Relaxed crystal structures

Na3Mn2O5 (P-1), relaxed in r2SCAN+U:
{"group": "P-1", "cell": {"a": 5.988, "b": 5.467, "c": 7.23, "alpha": 102.17, "beta": 101.92, "gamma": 105.98}, "sites": [["Mn", "1a", 0, 0, 0], ["Mn", "1d", 0.5, 0, 0], ["Mn", "2i", 0.3998, 0.2192, 0.377], ["Na", "2i", 0.7063, 0.6189, 0.2052], ["Na", "2i", 0.9062, 0.219, 0.4125], ["Na", "2i", 0.1978, 0.6003, 0.1935], ["O", "2i", 0.331, 0.2501, 0.0721], ["O", "2i", 0.0798, 0.9611, 0.2646], ["O", "2i", 0.1681, 0.7549, 0.917], ["O", "2i", 0.5324, 0.9615, 0.2642], ["O", "2i", 0.7082, 0.5024, 0.4989]]}
